Relaxed structures from a DFT study of CH2C adsorbed on Co/Si-terminated CoSi2(110)

They can include metastable forms and reference structures, such as a clean host or a free molecule. Learned potentials proposed many of the starting structures, and made any amorphous part.

A slab (C2Co30H2Si60), relaxed in rev-vdW-DF2 with the first 54 atoms held:
94
Lattice="11.3475 0 0 -3.7825 10.6985 0 0 0 25" pbc="T T F"
Co 0 0 6
Si 6.935 0.446 6
Si 9.456 1.337 6
Co 5.043 1.783 6
Si 0.63 2.229 6
Si 3.152 3.12 6
Co -1.261 3.566 6
Si 5.674 4.012 6
Si 8.195 4.904 6
Co 3.783 5.349 6
Si -0.63 5.795 6
Si 1.891 6.687 6
Co -2.522 7.132 6
Si 4.413 7.578 6
Si 6.935 8.47 6
Co 2.522 8.915 6
Si -1.891 9.361 6
Si 0.63 10.253 6
Si 1.261 0.446 7.891
Co 8.195 0.892 7.891
Si 3.783 1.337 7.891
Si 6.304 2.229 7.891
Co 1.891 2.675 7.891
Si 8.826 3.12 7.891
Si 0 4.012 7.891
Co 6.935 4.458 7.891
Si 2.522 4.904 7.891
Si 5.043 5.795 7.891
Co 0.63 6.241 7.891
Si 7.565 6.687 7.891
Si -1.261 7.578 7.891
Co 5.674 8.024 7.891
Si 1.261 8.47 7.891
Si 3.782 9.361 7.891
Co -0.63 9.807 7.891
Si 6.304 10.253 7.891
Co 0 0 9.783
Si 6.935 0.446 9.783
Si 9.456 1.337 9.783
Co 5.043 1.783 9.783
Si 0.63 2.229 9.783
Si 3.152 3.12 9.783
Co -1.261 3.566 9.783
Si 5.674 4.012 9.783
Si 8.195 4.904 9.783
Co 3.783 5.349 9.783
Si -0.63 5.795 9.783
Si 1.891 6.687 9.783
Co -2.522 7.132 9.783
Si 4.413 7.578 9.783
Si 6.935 8.47 9.783
Co 2.522 8.915 9.783
Si -1.891 9.361 9.783
Si 0.63 10.253 9.783
Co 6.932 4.462 11.622
Co 0.631 6.241 11.638
Co 5.676 8.019 11.623
Si 1.269 0.446 11.673
Co 8.195 0.892 11.655
Si 3.774 1.338 11.673
Si 6.301 2.229 11.714
Co 1.874 2.679 11.655
Si 8.825 3.118 11.711
Si -0.005 4.017 11.675
Si 2.533 4.909 11.693
Si 5.033 5.79 11.704
Si 7.576 6.691 11.704
Si -1.272 7.573 11.693
Si 1.266 8.465 11.675
Si 3.783 9.364 11.711
Co -0.614 9.803 11.656
Si 6.307 10.252 11.714
Co 4.968 1.809 13.533
Si 3.123 3.142 13.529
Co -1.227 3.63 13.531
Si 5.697 4.023 13.534
Si 8.167 4.893 13.534
Si -0.62 5.831 13.539
Si 1.882 6.652 13.539
Si 4.438 7.588 13.533
Si 6.914 8.46 13.533
Co 2.488 8.854 13.531
Si -1.866 9.338 13.527
Co -3.709 10.675 13.532
Si 6.891 0.432 13.554
Si 9.499 1.353 13.554
Si 0.598 2.221 13.569
Co 3.781 5.348 13.58
Co -2.52 7.132 13.58
Si 0.664 10.263 13.568
C 8.193 0.897 14.841
C 8.189 0.908 16.182
H 7.31 0.606 16.761
H 9.065 1.22 16.762

A slab (C2Co30H2Si60), relaxed in rev-vdW-DF2 with the first 54 atoms held:
94
Lattice="11.3475 0 0 -3.7825 10.6985 0 0 0 25" pbc="T T F"
Co 0 0 6
Si 6.935 0.446 6
Si 9.456 1.337 6
Co 5.043 1.783 6
Si 0.63 2.229 6
Si 3.152 3.12 6
Co -1.261 3.566 6
Si 5.674 4.012 6
Si 8.195 4.904 6
Co 3.783 5.349 6
Si -0.63 5.795 6
Si 1.891 6.687 6
Co -2.522 7.132 6
Si 4.413 7.578 6
Si 6.935 8.47 6
Co 2.522 8.915 6
Si -1.891 9.361 6
Si 0.63 10.253 6
Si 1.261 0.446 7.891
Co 8.195 0.892 7.891
Si 3.783 1.337 7.891
Si 6.304 2.229 7.891
Co 1.891 2.675 7.891
Si 8.826 3.12 7.891
Si 0 4.012 7.891
Co 6.935 4.458 7.891
Si 2.522 4.904 7.891
Si 5.043 5.795 7.891
Co 0.63 6.241 7.891
Si 7.565 6.687 7.891
Si -1.261 7.578 7.891
Co 5.674 8.024 7.891
Si 1.261 8.47 7.891
Si 3.782 9.361 7.891
Co -0.63 9.807 7.891
Si 6.304 10.253 7.891
Co 0 0 9.783
Si 6.935 0.446 9.783
Si 9.456 1.337 9.783
Co 5.043 1.783 9.783
Si 0.63 2.229 9.783
Si 3.152 3.12 9.783
Co -1.261 3.566 9.783
Si 5.674 4.012 9.783
Si 8.195 4.904 9.783
Co 3.783 5.349 9.783
Si -0.63 5.795 9.783
Si 1.891 6.687 9.783
Co -2.522 7.132 9.783
Si 4.413 7.578 9.783
Si 6.935 8.47 9.783
Co 2.522 8.915 9.783
Si -1.891 9.361 9.783
Si 0.63 10.253 9.783
Co 1.886 2.692 11.645
Co 6.891 4.425 11.6
Co 0.676 6.258 11.596
Si 1.233 0.469 11.675
Co 8.191 0.914 11.661
Si 3.753 1.299 11.706
Si 6.246 2.2 11.722
Si 8.8 3.167 11.656
Si -0.004 4.065 11.658
Si 2.558 4.914 11.713
Si 5.042 5.822 11.712
Si 7.602 6.613 11.666
Si -1.252 7.502 11.664
Co 5.774 8.065 11.712
Si 1.278 8.5 11.719
Si 3.822 9.348 11.698
Co -0.725 9.768 11.711
Si 6.317 10.295 11.679
Si 6.925 0.448 13.511
Si 9.451 1.555 13.496
Si 0.533 2.419 13.516
Co -1.349 3.831 13.541
Si 1.926 6.688 13.549
Co 8.983 6.662 13.512
Co -0.074 0.249 13.562
Co 4.982 1.706 13.584
Si 3.112 3.106 13.557
Si 5.642 3.95 13.56
Co 3.802 5.343 13.567
Si 4.522 7.574 13.624
Co 2.592 8.913 13.571
Si 0.585 10.15 13.616
Si 7.896 4.692 13.684
Si -0.274 5.837 13.687
Si 7.012 7.973 13.731
Si -1.62 8.917 13.732
C -3.282 9.322 14.55
C -3.609 10.271 15.532
H 0.96 0.129 16.051
H 6.779 10.221 16.055

A slab (C2Co30H2Si60), relaxed in rev-vdW-DF2 with the first 54 atoms held:
94
Lattice="11.3475 0 0 -3.7825 10.6985 0 0 0 25" pbc="T T F"
Co 0 0 6
Si 6.935 0.446 6
Si 9.456 1.337 6
Co 5.043 1.783 6
Si 0.63 2.229 6
Si 3.152 3.12 6
Co -1.261 3.566 6
Si 5.674 4.012 6
Si 8.195 4.904 6
Co 3.783 5.349 6
Si -0.63 5.795 6
Si 1.891 6.687 6
Co -2.522 7.132 6
Si 4.413 7.578 6
Si 6.935 8.47 6
Co 2.522 8.915 6
Si -1.891 9.361 6
Si 0.63 10.253 6
Si 1.261 0.446 7.891
Co 8.195 0.892 7.891
Si 3.783 1.337 7.891
Si 6.304 2.229 7.891
Co 1.891 2.675 7.891
Si 8.826 3.12 7.891
Si 0 4.012 7.891
Co 6.935 4.458 7.891
Si 2.522 4.904 7.891
Si 5.043 5.795 7.891
Co 0.63 6.241 7.891
Si 7.565 6.687 7.891
Si -1.261 7.578 7.891
Co 5.674 8.024 7.891
Si 1.261 8.47 7.891
Si 3.782 9.361 7.891
Co -0.63 9.807 7.891
Si 6.304 10.253 7.891
Co 0 0 9.783
Si 6.935 0.446 9.783
Si 9.456 1.337 9.783
Co 5.043 1.783 9.783
Si 0.63 2.229 9.783
Si 3.152 3.12 9.783
Co -1.261 3.566 9.783
Si 5.674 4.012 9.783
Si 8.195 4.904 9.783
Co 3.783 5.349 9.783
Si -0.63 5.795 9.783
Si 1.891 6.687 9.783
Co -2.522 7.132 9.783
Si 4.413 7.578 9.783
Si 6.935 8.47 9.783
Co 2.522 8.915 9.783
Si -1.891 9.361 9.783
Si 0.63 10.253 9.783
Co 8.18 0.9 11.619
Co 6.933 4.446 11.643
Co 5.67 8.033 11.628
Co -0.617 9.82 11.621
Si 1.255 0.424 11.702
Si 3.814 1.334 11.708
Si 6.282 2.215 11.712
Co 1.899 2.669 11.669
Si 8.848 3.115 11.712
Si -0.006 4.019 11.696
Si 2.52 4.918 11.681
Si 5.038 5.803 11.683
Co 0.625 6.258 11.651
Si 7.565 6.686 11.696
Si -1.293 7.593 11.71
Si 1.286 8.482 11.705
Si 3.762 9.358 11.699
Si 6.312 10.271 11.701
Si 0.616 2.222 13.515
Si 3.211 3.153 13.504
Si 5.663 4.02 13.534
Si 8.168 4.892 13.54
Co 3.777 5.388 13.537
Si -0.64 5.808 13.523
Si 1.906 6.732 13.526
Si 4.408 7.621 13.545
Si 6.88 8.455 13.546
Si 7.25 0.41 13.579
Si 9.461 1.338 13.625
Co -1.25 3.58 13.58
Co 8.794 7.12 13.578
Co 2.514 8.966 13.635
Si -1.891 9.353 13.626
Si 0.414 10.029 13.583
Co -3.779 10.687 13.567
Co 5.043 1.808 13.669
C 5.638 0.112 14.522
C 5.33 1.01 15.59
H 4.388 0.908 16.138
H 6.135 1.512 16.133

A slab (C2Co30H2Si60), relaxed in rev-vdW-DF2 with the first 54 atoms held:
94
Lattice="11.3475 0 0 -3.7825 10.6985 0 0 0 25" pbc="T T F"
Co 0 0 6
Si 6.935 0.446 6
Si 9.456 1.337 6
Co 5.043 1.783 6
Si 0.63 2.229 6
Si 3.152 3.12 6
Co -1.261 3.566 6
Si 5.674 4.012 6
Si 8.195 4.904 6
Co 3.783 5.349 6
Si -0.63 5.795 6
Si 1.891 6.687 6
Co -2.522 7.132 6
Si 4.413 7.578 6
Si 6.935 8.47 6
Co 2.522 8.915 6
Si -1.891 9.361 6
Si 0.63 10.253 6
Si 1.261 0.446 7.891
Co 8.195 0.892 7.891
Si 3.783 1.337 7.891
Si 6.304 2.229 7.891
Co 1.891 2.675 7.891
Si 8.826 3.12 7.891
Si 0 4.012 7.891
Co 6.935 4.458 7.891
Si 2.522 4.904 7.891
Si 5.043 5.795 7.891
Co 0.63 6.241 7.891
Si 7.565 6.687 7.891
Si -1.261 7.578 7.891
Co 5.674 8.024 7.891
Si 1.261 8.47 7.891
Si 3.782 9.361 7.891
Co -0.63 9.807 7.891
Si 6.304 10.253 7.891
Co 0 0 9.783
Si 6.935 0.446 9.783
Si 9.456 1.337 9.783
Co 5.043 1.783 9.783
Si 0.63 2.229 9.783
Si 3.152 3.12 9.783
Co -1.261 3.566 9.783
Si 5.674 4.012 9.783
Si 8.195 4.904 9.783
Co 3.783 5.349 9.783
Si -0.63 5.795 9.783
Si 1.891 6.687 9.783
Co -2.522 7.132 9.783
Si 4.413 7.578 9.783
Si 6.935 8.47 9.783
Co 2.522 8.915 9.783
Si -1.891 9.361 9.783
Si 0.63 10.253 9.783
Co 1.854 2.687 11.636
Co 6.938 4.429 11.629
Co 0.647 6.258 11.603
Co -0.631 9.8 11.622
Si 1.263 0.453 11.675
Co 8.221 0.912 11.729
Si 3.757 1.347 11.684
Si 6.269 2.227 11.708
Si 8.852 3.14 11.707
Si -0.029 4.041 11.71
Si 2.527 4.907 11.696
Si 5.031 5.764 11.707
Si 7.579 6.675 11.685
Si -1.269 7.565 11.7
Co 5.67 8.002 11.666
Si 1.273 8.477 11.698
Si 3.777 9.36 11.687
Si 6.312 10.224 11.662
Co 0.015 0.007 13.507
Si 6.828 0.427 13.459
Si 4.37 7.566 13.503
Si 6.995 8.478 13.52
Si -1.897 9.34 13.524
Si 0.574 10.242 13.549
Si 9.483 1.309 13.636
Co 4.969 1.791 13.567
Si 0.575 2.282 13.565
Si 3.052 3.106 13.559
Si 5.685 4.022 13.561
Si 8.03 4.928 13.58
Co 3.769 5.326 13.573
Si -0.512 5.87 13.554
Si 1.853 6.658 13.568
Co 8.841 7.072 13.582
Co 2.502 8.911 13.571
Co 9.99 3.747 13.65
C 9.013 2.604 14.867
C 8.423 2.712 16.064
H 8.094 1.828 16.622
H 8.27 3.678 16.558

A slab (C2Co30H2Si60), relaxed in rev-vdW-DF2 with the first 54 atoms held:
94
Lattice="11.3475 0 0 -3.7825 10.6985 0 0 0 25" pbc="T T F"
Co 0 0 6
Si 6.935 0.446 6
Si 9.456 1.337 6
Co 5.043 1.783 6
Si 0.63 2.229 6
Si 3.152 3.12 6
Co -1.261 3.566 6
Si 5.674 4.012 6
Si 8.195 4.904 6
Co 3.783 5.349 6
Si -0.63 5.795 6
Si 1.891 6.687 6
Co -2.522 7.132 6
Si 4.413 7.578 6
Si 6.935 8.47 6
Co 2.522 8.915 6
Si -1.891 9.361 6
Si 0.63 10.253 6
Si 1.261 0.446 7.891
Co 8.195 0.892 7.891
Si 3.783 1.337 7.891
Si 6.304 2.229 7.891
Co 1.891 2.675 7.891
Si 8.826 3.12 7.891
Si 0 4.012 7.891
Co 6.935 4.458 7.891
Si 2.522 4.904 7.891
Si 5.043 5.795 7.891
Co 0.63 6.241 7.891
Si 7.565 6.687 7.891
Si -1.261 7.578 7.891
Co 5.674 8.024 7.891
Si 1.261 8.47 7.891
Si 3.782 9.361 7.891
Co -0.63 9.807 7.891
Si 6.304 10.253 7.891
Co 0 0 9.783
Si 6.935 0.446 9.783
Si 9.456 1.337 9.783
Co 5.043 1.783 9.783
Si 0.63 2.229 9.783
Si 3.152 3.12 9.783
Co -1.261 3.566 9.783
Si 5.674 4.012 9.783
Si 8.195 4.904 9.783
Co 3.783 5.349 9.783
Si -0.63 5.795 9.783
Si 1.891 6.687 9.783
Co -2.522 7.132 9.783
Si 4.413 7.578 9.783
Si 6.935 8.47 9.783
Co 2.522 8.915 9.783
Si -1.891 9.361 9.783
Si 0.63 10.253 9.783
Co 1.915 2.684 11.636
Co 6.921 4.424 11.62
Si 7.516 6.665 11.63
Co 5.653 8.038 11.616
Si 1.283 0.46 11.656
Co 8.235 0.916 11.698
Si 3.8 1.317 11.696
Si 6.297 2.216 11.696
Si 8.859 3.158 11.698
Si 0.024 4.018 11.656
Si 2.52 4.934 11.698
Si 5.036 5.791 11.699
Co 0.597 6.278 11.691
Si -1.346 7.55 11.698
Si 1.308 8.483 11.71
Si 3.79 9.381 11.685
Co -0.632 9.762 11.695
Si 6.346 10.25 11.699
Si 6.934 0.458 13.515
Si 9.642 1.413 13.458
Si 3.172 3.133 13.502
Si 1.942 6.715 13.512
Si 0.684 10.255 13.507
Co -3.657 10.659 13.55
Co 5.052 1.783 13.577
Si 0.66 2.249 13.573
Co -1.193 3.696 13.552
Si 5.707 4.015 13.553
Si 8.145 4.838 13.561
Co 3.803 5.361 13.564
Co 8.562 7.029 13.571
Si 4.463 7.602 13.556
Si 6.88 8.494 13.555
Co 2.586 8.941 13.577
Si -0.527 6.02 13.729
Si -1.705 9.247 13.71
C -1.26 7.588 14.675
C -2.21 7.246 15.652
H -2.174 6.279 16.165
H -2.807 8.011 16.158
